Relaxed structures: amorphous SiO2/HfO2 with an oxide layer of 75% P and 25% Tl

Each slab has the added oxide between SiO2 below and HfO2 above. Learned potentials melted, quenched and relaxed it. DFT then relaxed only its middle, for up to 12 steps.

A slab (Hf24O112P6Si24Tl2), relaxed in r2SCAN:
168
Lattice="10.5 0 0 0 10.5 0 0 0 30" pbc="T T F"
O 0.84 8.941 5.143
O 9.098 7.178 5.385
O 3.725 9.862 5.406
O 5.346 7.885 5.462
O 8.989 4.465 5.648
O 6.382 10.398 5.597
O 1.665 0.791 5.71
O 8.192 1.866 5.803
O 4.191 5.452 5.838
Si 2.143 9.735 5.847
O 2.261 3.598 5.874
O 6.791 5.821 5.863
Si 9.937 8.491 5.922
Si 5.168 9.394 6.03
O 8.937 9.77 6.012
Si 8.383 5.905 6.132
Si 7.77 0.373 6.311
Si 5.375 6.476 6.261
Si 1.586 2.216 6.472
Si 9.028 3.075 6.499
O 0.037 2.566 6.678
Si 2.922 4.879 6.666
O 1.899 6.135 6.905
O 2.336 8.826 7.208
O 10.449 7.977 7.377
Si 1.474 7.513 7.685
O 5.347 9.317 7.658
O 8.534 5.994 7.757
O 7.542 0.557 7.906
O 2.355 1.893 7.858
O 5.153 6.781 7.858
O 8.458 3.424 7.997
O 3.437 4.273 8.097
Si 5.214 8.133 8.773
Si 2.932 2.97 8.912
Si 8.52 4.809 8.868
O 1.621 7.195 9.245
Si 7.943 0.805 9.426
O 9.558 0.847 9.559
O 3.943 8.62 9.644
O 4.042 2.239 9.829
O 9.872 4.936 9.758
O 1.714 3.415 9.867
O 7.302 4.9 9.935
O 6.33 7.805 9.922
O 7.224 2.04 10.213
O 0.772 9.461 10.18
O 7.495 10.054 10.357
Si 1.18 7.939 10.606
Si 10.453 0.231 10.773
Si 3.674 9.035 11.193
O 3.37 0.109 11.29
Si 3.847 1.651 11.345
Si 10.152 5.384 11.299
O 0.649 1.532 11.409
Si 1.388 2.971 11.388
O 0.197 6.907 11.359
Si 7.29 5.01 11.568
Si 6.26 7.746 11.559
O 2.407 8.135 11.635
Si 6.772 2.067 11.792
Si 8.002 9.975 11.911
O 0.602 4.25 11.995
O 6.25 6.181 11.991
O 9.604 10.013 11.954
O 5.245 1.699 12.082
O 2.802 2.634 12.112
O 8.754 5.433 12.089
O 4.917 8.496 12.066
O 6.955 3.595 12.265
O 7.442 8.533 12.362
O 7.548 0.883 12.608
Tl 3.076 6.757 14.046
O 2.933 9.308 14.218
O 0.86 9.088 15.561
P 2.418 9.464 15.609
O 0.618 5.116 15.871
Tl 6.707 10.012 15.927
O 8.922 8.972 15.978
O 2.524 0.363 16.21
O 2.378 3.259 16.412
O 3.057 8.424 16.544
O 2.953 5.645 16.684
P 10.216 9.029 16.697
P 1.792 4.64 16.77
O 7.927 6.054 16.801
O 7.722 1.575 16.904
O 5.704 6.998 17.286
O 5.891 4.49 17.387
O 0.004 7.651 17.45
Hf 9.768 5.492 17.492
Hf 2.99 1.76 17.634
O 8.872 3.721 17.601
P 6.629 5.804 17.576
O 10.454 10.191 17.634
O 4.689 0.508 17.929
Hf 3.748 7.092 17.944
P 8.202 2.403 18.022
O 1.107 4.6 18.142
O 1.65 1.749 19.031
O 9.222 1.742 19.005
O 3.948 2.816 19.047
O 4.231 8.803 19.042
O 7.103 2.73 19.131
O 7.001 5.704 19.115
P 5.006 10.147 19.149
O 2.197 6.75 19.194
O 6.492 9.845 19.284
O 4.415 5.773 19.364
O 9.605 6.155 19.438
O 1.609 9.381 19.49
Hf 5.447 4.088 19.594
Hf 0.444 7.684 19.625
Hf 0.21 0.379 19.703
O 9.501 9.075 19.908
O 4.309 0.249 20.415
Hf 2.673 2.603 20.847
Hf 8.119 5.688 20.893
Hf 3.043 5.882 20.947
Hf 7.832 9.566 20.926
Hf 8.237 2.347 20.978
Hf 2.966 9.22 20.99
O 9.216 4.047 21.072
O 9.39 0.689 21.23
O 4.113 4.06 21.189
O 1.604 4.17 21.28
O 6.698 4.21 21.285
O 7.299 7.65 21.32
O 1.654 0.714 21.357
O 6.833 0.781 21.445
O 1.326 7.599 21.428
O 3.952 7.595 21.384
O 2.696 2.415 23.038
O 7.945 2.426 23.03
O 2.698 5.921 23.037
O 7.948 5.912 23.029
O 2.694 9.417 23.037
O 7.943 9.414 23.029
O 0.171 2.419 23.224
O 5.418 2.419 23.224
O 0.174 5.92 23.229
O 5.421 5.918 23.222
O 0.168 9.419 23.224
O 5.417 9.419 23.225
Hf 1.288 0.669 23.52
Hf 6.534 0.669 23.512
Hf 1.29 4.169 23.52
Hf 6.542 4.168 23.515
Hf 1.29 7.67 23.522
Hf 6.537 7.669 23.512
Hf 3.956 2.417 24.62
Hf 9.203 2.418 24.613
Hf 3.958 5.917 24.618
Hf 9.203 5.916 24.616
Hf 3.953 9.417 24.621
Hf 9.201 9.417 24.613
O 2.662 0.667 24.992
O 5.104 0.668 25.044
O 7.911 0.67 24.978
O 10.351 0.668 25.042
O 2.667 4.17 24.99
O 5.109 4.168 25.043
O 7.914 4.17 24.991
O 10.356 4.166 25.044
O 2.664 7.67 24.993
O 5.107 7.667 25.041
O 7.912 7.666 24.982
O 10.353 7.67 25.045

A slab (Hf24O112P6Si24Tl2), relaxed in r2SCAN:
168
Lattice="10.5 0 0 0 10.5 0 0 0 30" pbc="T T F"
O 9.739 0.756 5.132
O 1.187 9.284 5.262
O 8.251 6.157 5.543
O 9.006 8.667 5.46
O 8.738 3.546 5.559
Si 10.173 9.781 5.718
O 2.245 6.961 5.919
O 3.973 8.956 5.861
O 6.047 0.08 5.977
Si 9.345 2.083 6.043
O 5.645 2.652 6.068
O 3.972 4.904 6.068
O 6.487 8.022 6.13
Si 2.411 8.58 6.133
Si 8.047 7.609 6.257
Si 8.325 4.835 6.48
Si 5.438 9.182 6.536
O 3.032 2.526 6.586
O 0.265 2.458 6.709
Si 4.377 3.445 6.7
Si 6.451 1.424 6.78
Si 2.793 5.747 6.847
O 8.058 1.578 6.903
Si 1.647 2.975 7.341
O 1.712 4.614 7.319
O 6.914 4.845 7.327
O 10.213 9.863 7.339
O 9.506 5.06 7.593
O 2.159 9.079 7.669
O 8.411 7.379 7.866
O 3.34 6.514 8.159
O 5.422 9.258 8.179
O 5.941 1.275 8.313
O 4.755 3.789 8.26
O 0.404 7.352 8.262
Si 0.667 8.96 8.283
Si 9.608 6.411 8.491
Si 6.05 4.673 8.708
O 1.731 2.239 8.77
Si 5.877 10.436 9.225
O 5.234 5.829 9.639
O 7.113 4.011 9.726
Si 3.664 6.357 9.703
O 0.419 9.464 9.756
O 7.34 10.202 9.918
O 10.034 5.899 10.025
O 2.386 5.431 10.204
O 4.823 0.162 10.442
Si 1.616 2.347 10.362
O 0.566 3.557 10.602
O 3.478 7.727 10.571
Si 0.848 5.135 10.686
O 3.091 2.715 10.868
O 1.102 1.037 11.144
Si 0.421 10.073 11.236
O 7.803 1.98 11.264
Si 7.159 3.502 11.297
Si 7.828 0.361 11.355
O 5.552 3.449 11.688
O 9.337 10.245 11.672
Si 2.955 8.293 12.027
O 1.467 9.034 12.017
Si 4.971 0.11 12.079
Si 4.091 2.956 12.094
O 7.864 4.49 12.303
O 0.953 5.472 12.284
O 6.582 10.446 12.377
O 4.073 9.34 12.568
O 4.332 1.468 12.757
Tl 8.922 6.584 12.781
O 3.375 4.211 12.932
O 2.959 6.951 12.984
Si 2.334 5.458 13.169
Tl 6.196 5.31 14.299
O 9.535 0.537 14.612
O 1.876 5.258 14.716
O 9.827 5.376 14.899
P 0.595 5.23 15.62
P 9.636 0.248 16.031
O 5.58 8.171 16.179
O 0.692 3.737 16.268
O 6.824 4.12 16.369
O 8.427 9.577 16.385
O 0.453 10.085 16.536
O 3.427 6.947 16.707
O 3.343 9.426 16.654
O 0.867 6.186 16.766
P 4.291 8.229 16.881
O 9.287 1.351 17.056
O 2.111 1.925 17.207
O 9.233 7.485 17.549
O 5.656 2.203 17.628
P 1.495 3.277 17.551
P 6.448 3.526 17.664
P 8.487 8.793 17.708
Hf 2.012 10.478 17.787
O 2.49 4.355 17.919
Hf 2.248 6.481 18.275
O 4.514 8.174 18.497
O 7.189 8.457 18.504
O 7.721 3.196 18.585
O 5.565 4.495 18.565
O 0.454 3.093 18.691
O 9.219 9.689 18.736
O 3.761 0.027 19.047
O 1.576 8.375 19.023
Hf 9.173 1.397 19.089
O 0.694 0.54 19.274
O 7.624 5.764 19.269
Hf 5.762 6.607 19.291
O 7.284 0.663 19.397
O 0.622 5.7 19.384
Hf 9.377 6.593 19.4
Hf 5.198 1.436 19.453
O 3.785 6.065 19.598
O 3.552 2.525 19.775
Hf 7.493 4.017 20.539
Hf 4.061 9.163 20.48
Hf 0.45 9.451 20.491
Hf 7.516 9.451 20.486
O 9.234 2.784 20.598
Hf 0.419 4.051 20.59
Hf 4.106 4.181 20.553
O 9.271 8.053 20.649
O 5.887 8.024 20.684
O 5.895 2.821 20.757
O 5.554 10.463 21.001
O 9.249 0.081 21.055
O 9.299 5.235 21.07
O 5.848 5.355 21.06
O 2.231 4.718 21.16
O 2.294 9.944 21.155
O 0.493 3.998 22.71
O 4.018 3.998 22.712
O 7.506 3.996 22.715
O 0.508 9.248 22.708
O 4.028 9.25 22.705
O 7.518 9.247 22.71
O 0.509 1.276 22.901
O 4.013 1.277 22.899
O 7.512 1.277 22.908
O 0.51 6.524 22.908
O 4.016 6.525 22.909
O 7.512 6.526 22.914
Hf 2.262 0.167 23.185
Hf 5.764 0.163 23.189
Hf 9.259 0.162 23.192
Hf 2.26 5.417 23.192
Hf 5.763 5.412 23.201
Hf 9.257 5.411 23.199
Hf 0.505 2.749 24.293
Hf 4.01 2.748 24.294
Hf 7.508 2.749 24.301
Hf 0.514 8.001 24.294
Hf 4.019 8.003 24.293
Hf 7.516 8.003 24.3
O 2.259 1.608 24.711
O 5.755 1.603 24.716
O 9.26 1.603 24.718
O 2.252 4.048 24.66
O 5.757 4.045 24.678
O 9.251 4.046 24.676
O 2.264 6.861 24.717
O 5.763 6.857 24.725
O 9.267 6.855 24.722
O 2.269 9.301 24.657
O 5.769 9.299 24.669
O 9.264 9.298 24.671

A slab (Hf24O112P6Si24Tl2), relaxed in r2SCAN:
168
Lattice="10.5 0 0 0 10.5 0 0 0 30" pbc="T T F"
O 0.157 7.94 5.345
O 8.508 2.124 5.378
O 2.84 7.321 5.428
O 8 7.351 5.388
O 0.565 1.267 5.532
O 2.162 9.77 5.542
O 5.884 2.443 5.617
O 5.411 6.386 5.593
O 3.276 1.653 5.749
O 7.429 4.682 5.746
O 9.048 9.944 5.743
Si 1.643 8.293 5.925
Si 9.534 1 6.011
Si 9.2 8.319 5.995
Si 7.337 3.072 6.051
Si 6.974 6.236 6.064
Si 1.981 0.748 6.157
Si 3.934 6.487 6.287
O 3.195 5.057 6.512
Si 4.66 1.943 6.567
O 4.979 0.571 7.383
O 1.437 8.235 7.522
O 9.583 1.3 7.614
O 9.196 7.953 7.597
O 7.467 2.858 7.659
O 4.41 3.12 7.656
O 7.012 6.582 7.666
O 4.149 7.168 7.729
O 1.915 0.639 7.803
Si 3.121 4.091 7.8
O 1.792 3.168 7.932
O 7.395 0.229 8.229
Si 8.22 1.629 8.417
Si 5.835 0.018 8.636
Si 8.152 7.243 8.626
Si 1.863 1.843 8.895
O 5.316 9.06 9.014
Si 1.388 8.148 9.115
Si 4.314 7.823 9.157
O 3.264 4.813 9.274
O 8.895 5.918 9.317
O 0.892 6.628 9.39
O 2.895 8.383 9.658
O 0.544 1.78 9.849
O 7.716 8.17 9.809
O 3.128 1.758 9.905
O 8.238 2.026 9.958
O 5.825 0.845 10.082
O 0.611 9.207 10.091
Si 10.233 5.808 10.167
O 4.708 6.705 10.278
O 0.032 4.245 10.418
Si 3.704 5.47 10.694
Si 7.004 1.583 10.922
Si 0.341 2.831 11.08
Si 2.859 1.651 11.526
O 2.43 5.989 11.558
Si 1.027 9.609 11.625
O 6.501 2.906 11.662
O 4.499 4.499 11.696
O 10.273 6.41 11.712
Tl 6.351 8.569 11.696
O 2.243 0.173 11.794
O 1.771 2.819 11.842
O 7.715 0.598 12.018
O 9.724 2.332 12.142
O 10.207 10.219 12.35
O 4.173 1.967 12.395
Si 1.242 6.69 12.392
O 1.475 8.282 12.445
Si 5.16 3.262 12.518
Si 9.177 0.901 12.654
Tl 7.791 5.603 13.347
O 1.209 6.119 13.909
O 5.678 3.626 13.995
O 8.972 1.058 14.262
O 7.05 8.701 14.282
O 1.248 3.609 14.494
P 0.832 4.94 14.897
O 4.542 1.586 15.334
O 9.87 5.112 15.314
O 9.051 7.532 15.306
P 7.874 8.509 15.47
P 8.528 0.976 15.727
O 4.006 4.576 15.92
O 7.276 1.772 15.956
Hf 5.791 3.334 16
O 8.398 9.943 16.023
O 7.184 4.787 16.177
O 1.606 5.46 16.239
O 3.726 9.855 16.426
P 3.937 0.857 16.515
O 9.681 1.475 16.587
O 3.526 6.983 16.633
P 3.129 5.516 16.7
O 7.203 7.831 16.718
Hf 8.647 5.984 16.803
O 2.637 1.622 16.986
O 4.891 1.323 17.725
O 9.625 4.586 17.995
O 9.888 7.532 18.043
Hf 3.491 8.434 18.075
Hf 10.184 2.567 18.21
O 5.251 3.786 18.189
O 3.078 5.078 18.2
O 1.853 9.511 18.2
O 5.251 9.363 18.365
Hf 3.466 2.739 18.512
O 1.499 3.277 18.647
Hf 6.834 8.15 18.75
O 8.073 9.827 18.672
O 7.624 6.18 18.812
O 5.011 6.94 19.065
O 1.644 6.973 19.137
O 8.464 2.59 19.16
P 0.157 7.463 19.328
O 10.463 1.002 19.543
Hf 5.145 5.084 19.714
Hf 8.573 4.683 19.841
O 3.266 1.239 19.887
Hf 1.485 4.943 19.865
Hf 1.648 10.393 19.876
Hf 5.058 0.06 19.979
Hf 8.345 0.651 20.003
O 10.161 6.265 20.198
O 0.109 8.752 20.216
O 6.52 1.271 20.285
O 3.349 9.13 20.306
O 10.384 3.792 20.444
O 3.374 4.058 20.353
O 6.751 4.165 20.463
O 6.585 8.995 20.527
O 1.549 5.017 22.038
O 5.046 5.024 22.036
O 8.548 5.018 22.034
O 1.55 10.265 22.037
O 5.047 10.273 22.034
O 8.544 10.268 22.035
O 1.547 2.488 22.23
O 5.046 2.495 22.228
O 8.548 2.491 22.23
O 1.547 7.738 22.232
O 5.047 7.745 22.235
O 8.547 7.74 22.225
Hf 3.296 3.608 22.519
Hf 6.798 3.609 22.517
Hf 10.298 3.605 22.52
Hf 3.295 8.857 22.521
Hf 6.798 8.859 22.518
Hf 10.298 8.854 22.517
Hf 1.546 1.018 23.622
Hf 5.046 1.022 23.618
Hf 8.546 1.02 23.62
Hf 1.546 6.268 23.623
Hf 5.046 6.272 23.623
Hf 8.546 6.271 23.617
O 3.296 2.168 24.046
O 6.796 2.169 24.043
O 10.297 2.166 24.049
O 3.298 4.976 23.994
O 6.797 4.977 23.991
O 10.297 4.975 23.991
O 3.295 7.418 24.05
O 6.8 7.419 24.045
O 10.294 7.417 24.046
O 3.298 10.226 23.995
O 6.797 10.227 23.993
O 10.295 10.224 23.988

A slab (Hf24O112P6Si24Tl2), relaxed in r2SCAN:
168
Lattice="10.5 0 0 0 10.5 0 0 0 30" pbc="T T F"
O 2.934 7.616 5.082
O 2.021 5.082 5.236
O 2.283 10.496 5.451
O 10.009 3.853 5.601
O 4.697 5.555 5.641
Si 3.159 6.142 5.766
O 1.854 2.555 5.856
O 7.084 4.106 5.857
Si 1.091 3.98 6.034
Si 2.674 8.983 5.964
O 6.705 0.15 6.215
Si 2.622 1.268 6.434
O 4.266 1.364 6.422
Si 8.585 3.684 6.448
O 9.384 10.019 6.411
Si 6.032 5.204 6.531
O 4.204 9.258 6.542
Si 5.177 0.056 6.821
O 8.49 2.088 6.792
O 6.965 6.523 6.784
O 1.292 8.655 6.796
Si 8.154 0.487 6.942
O 9.471 7.399 7.014
Si 10.236 8.835 7.207
O 2.877 6.383 7.354
O 1.141 4.42 7.601
O 8.774 4.814 7.628
Si 8.352 6.4 7.647
O 2.164 1.002 7.994
O 5.543 4.683 8.004
Si 2.068 5.465 8.417
O 5.476 10.496 8.384
O 8.065 0.122 8.52
O 10.206 9.215 8.788
O 3.216 4.652 9.237
O 8.059 6.875 9.163
O 1.127 6.361 9.346
Si 4.822 4.7 9.443
Si 9.103 10.056 9.583
Si 2.328 1.164 9.675
Si 5.128 0.147 9.922
O 3.893 1.146 9.981
O 9.764 0.987 10.111
O 5.383 3.379 10.178
O 7.965 2.754 10.32
O 5.18 5.97 10.363
O 1.736 10.303 10.361
O 1.905 2.498 10.52
O 6.321 0.893 10.689
Si 8.36 7.401 10.667
O 8.46 9.056 10.66
O 4.833 9.283 10.722
Si 6.444 2.475 10.946
Si 0.817 6.465 10.94
P 9.225 2.168 10.969
O 10.192 3.311 10.954
O 9.741 6.737 11.161
O 1.56 7.81 11.466
O 1.397 5.078 11.577
Si 1.2 3.449 11.697
O 7.144 7.079 11.66
Si 1.592 9.413 11.719
Si 5.687 6.393 11.851
O 9.013 1.539 12.338
Si 4.499 9.031 12.299
O 0.138 9.866 12.343
O 6.529 2.725 12.501
O 4.634 7.446 12.499
O 2.985 9.592 12.598
O 8.812 4.503 12.827
O 5.729 5.165 12.852
O 1.281 2.926 13.193
O 5.658 9.748 13.208
Si 9.602 0.265 13.26
Si 5.978 3.77 13.627
O 8.125 10.097 13.639
O 4.636 3.146 14.224
P 8.663 4.428 14.305
P 6.696 10.129 14.34
O 10.458 0.816 14.437
O 7.176 3.907 14.748
O 6.29 0.986 14.842
Tl 10.185 7.834 14.779
O 8.694 5.829 15.019
O 9.655 3.545 15.064
Hf 0.889 2.435 15.232
O 6.706 9.084 15.429
O 2.659 1.558 15.667
Hf 4.568 1.99 15.848
O 1.791 4.221 16.096
O 5.977 6.263 16.137
O 3.531 6.029 16.264
O 1.105 6.639 16.299
Tl 1.885 9.577 16.583
P 2.023 5.575 16.738
O 10.373 1.165 16.93
O 4.821 3.522 16.945
Hf 7.907 6.234 16.85
P 4.776 6.65 16.975
O 9.188 7.749 17.087
O 4.672 8.155 17.109
O 5.095 0.449 17.322
O 8.129 10.386 17.534
Hf 6.385 9.368 17.583
O 8.156 4.564 17.681
P 9.392 0.707 18
O 2.194 5.534 18.276
O 4.903 6.024 18.4
O 7.147 7.427 18.501
O 0.609 3.26 18.62
O 8.839 1.849 18.834
O 3.216 2.34 18.76
Hf 4.321 4.002 18.787
O 10.151 10.052 18.832
O 2.614 9.814 18.922
Hf 9.346 3.942 19.12
Hf 9.334 8.005 19.102
Hf 4.134 0.535 19.165
O 9.93 6.057 19.262
O 5.748 9.424 19.505
O 5.885 3.261 19.567
O 0.745 8.014 20.085
Hf 1.623 2.774 20.221
Hf 1.348 6.053 20.253
Hf 5.917 6.995 20.292
O 3.003 4.509 20.422
Hf 1.216 10.006 20.436
O 4.035 7.483 20.636
O 8.178 8.744 20.589
O 2.689 1.034 20.682
O 5.234 0.989 20.817
O 8.319 3.885 20.823
O 0.205 1.243 20.852
O 0.364 4.421 20.897
Hf 6.534 3.132 21.425
O 5.612 5.244 21.381
Hf 6.596 9.997 21.474
O 7.539 1.381 21.727
O 8.061 6.379 21.892
O 6.051 7.844 22.124
O 2.524 9.652 22.122
O 2.159 3.008 22.248
O 0.035 9.627 22.246
O 2.378 6.268 22.262
Hf 3.735 1.016 22.384
Hf 9.341 0.873 22.537
O 4.784 2.834 22.537
Hf 9.374 4.696 22.502
O 10.421 6.486 22.5
Hf 3.678 4.628 22.562
Hf 3.966 8.052 22.571
O 10.03 2.792 22.741
O 4.962 9.976 22.809
Hf 9.037 7.995 22.907
O 8.034 9.789 22.905
O 7.465 4.208 23.282
Hf 6.592 6.072 23.361
O 4.596 6.219 23.622
Hf 1.342 9.725 23.835
Hf 1.167 2.84 23.942
O 2.555 1.057 24.047
Hf 1.281 6.378 23.961
O 0.05 0.875 24.229
O 2.635 8.104 24.201
O 2.547 4.483 24.27
O 0.071 4.666 24.282
O 7.867 7.199 24.312
O 0.108 8.136 24.386

A slab (Hf24O112P6Si24Tl2), relaxed in r2SCAN:
168
Lattice="10.5 0 0 0 10.5 0 0 0 30" pbc="T T F"
O 0.076 7.246 5.165
O 2.615 6.814 5.341
O 3.907 4.44 5.745
O 7.717 6.801 5.694
O 5.443 2.107 5.832
O 1.752 9.341 5.807
O 6.523 4.466 5.882
Si 1.427 7.761 5.916
O 3.986 0.092 5.991
O 5.176 6.732 5.983
Si 9.23 7.217 6.094
Si 3.738 6.014 6.173
O 6.92 10.473 6.177
Si 5.208 3.607 6.308
O 9.103 8.836 6.28
Si 6.545 5.991 6.45
Si 5.449 0.635 6.511
Si 2.524 10.424 6.738
Si 8.323 10.082 6.948
O 1.488 1.186 6.964
O 9.348 0.839 7.15
O 9.539 5.99 7.138
O 10.342 3.313 7.178
O 1.266 7.563 7.533
Si 0.108 1.765 7.659
O 3.376 6.123 7.758
O 5.057 3.62 7.925
Si 10.142 4.735 7.959
O 5.37 0.556 8.13
O 6.45 5.825 8.101
O 2.964 9.984 8.257
O 7.96 9.428 8.374
Si 2.001 6.512 8.529
O 1.083 5.178 8.569
Si 5.653 4.68 8.988
Si 4.172 0.146 9.136
O 9.119 4.278 9.125
O 0.225 1.809 9.25
Si 8.521 8.787 9.739
O 3.597 1.461 9.89
O 4.377 4.696 9.987
O 2.297 7.082 10
O 8.372 7.181 10.031
O 6.779 4.787 10.138
O 10.052 9.284 10.071
O 4.856 9.759 10.327
Si 8.176 4.121 10.383
Si 0.167 1.807 10.852
O 7.726 2.709 10.937
O 7.963 9.383 11.181
O 0.884 5.491 11.339
O 9.416 1.014 11.409
O 1.475 1.147 11.435
Si 3.01 1.585 11.418
O 10.408 3.322 11.386
Si 2.158 6.554 11.545
Si 9.501 9.934 11.527
Si 4.138 4.315 11.565
O 8.849 5.121 11.58
Si 8.378 6.813 11.643
O 3.009 3.162 11.749
Si 5.129 10.24 11.887
O 6.249 0.907 12.024
O 3.447 5.722 12.018
O 5.476 3.538 12.112
Si 6.689 2.45 12.19
P 10.448 4.642 12.199
O 6.926 6.959 12.321
O 3.781 0.52 12.35
O 9.637 7.254 12.462
O 1.685 7.679 12.563
O 5.385 8.886 12.751
O 10.377 9.607 12.796
Si 0.278 8.115 13.346
O 7.604 2.709 13.495
P 6.477 8.003 13.487
O 10.459 4.638 13.635
O 7.62 8.751 13.989
O 6.77 4.837 14.358
O 4.175 5.004 14.367
O 5.677 7.106 14.457
P 7.328 3.426 14.904
O 0.244 8.013 14.882
P 5.432 5.558 14.998
O 0.776 1.615 15.226
O 6.15 2.655 15.471
O 8.539 3.575 15.69
Tl 9.545 0.005 15.837
O 3.225 1.339 15.751
Tl 1.779 6.604 16.004
P 1.839 1.84 16.254
O 5.643 5.604 16.482
O 5.462 10.01 16.468
O 2.055 3.337 16.616
Hf 5.016 1.419 16.692
O 1.505 1.014 17.576
O 4.415 2.977 17.998
O 6.547 1.03 18.147
O 0.872 8.178 18.062
O 0.117 3.162 18.245
O 3.907 0.469 18.341
Hf 1.944 4.371 18.343
O 0.303 5.611 18.257
O 7.457 5.918 18.324
O 3.766 8.453 18.258
O 7.277 3.44 18.4
Hf 5.612 4.607 18.45
O 3.693 5.549 18.405
Hf 5.559 9.677 18.446
O 7.748 9.083 18.483
Hf 2.145 9.603 18.619
O 10.099 10.354 18.632
Hf 9.038 4.376 18.705
P 8.935 9.627 19.293
Hf 0.391 1.784 19.632
Hf 3.906 1.843 19.849
O 2.128 2.936 19.78
Hf 0.516 7.013 19.75
Hf 3.81 7.043 19.797
O 5.662 8.133 19.825
Hf 7.114 1.956 19.851
Hf 7.36 7.077 19.862
O 9.063 2.774 20.07
O 9.303 8.325 20.063
O 1.98 0.425 20.223
O 2.001 5.665 20.242
O 5.618 5.713 20.208
O 2.133 8.246 20.208
O 8.498 0.211 20.287
O 5.505 0.407 20.321
O 5.492 3.076 20.251
O 9.103 5.691 20.283
O 0.281 6.81 21.935
O 3.764 6.81 21.937
O 7.275 6.804 21.933
O 0.278 1.562 21.954
O 3.769 1.562 21.954
O 7.275 1.558 21.952
O 0.277 4.28 22.147
O 3.776 4.281 22.147
O 7.276 4.276 22.138
O 0.279 9.534 22.137
O 3.775 9.535 22.137
O 7.276 9.53 22.131
Hf 5.527 0.148 22.43
Hf 9.028 0.147 22.43
Hf 2.026 0.153 22.435
Hf 2.026 5.398 22.426
Hf 5.527 5.392 22.421
Hf 9.026 5.391 22.421
Hf 0.276 2.811 23.542
Hf 3.776 2.811 23.541
Hf 7.276 2.809 23.538
Hf 0.278 8.058 23.522
Hf 3.775 8.059 23.523
Hf 7.277 8.056 23.517
O 2.025 1.515 23.917
O 5.527 1.512 23.907
O 9.026 1.51 23.91
O 2.025 6.765 23.901
O 5.525 6.763 23.888
O 9.028 6.761 23.889
O 5.529 9.204 23.949
O 9.025 9.201 23.947
O 2.026 3.96 23.96
O 5.529 3.957 23.96
O 9.023 3.956 23.959
O 2.027 9.208 23.954
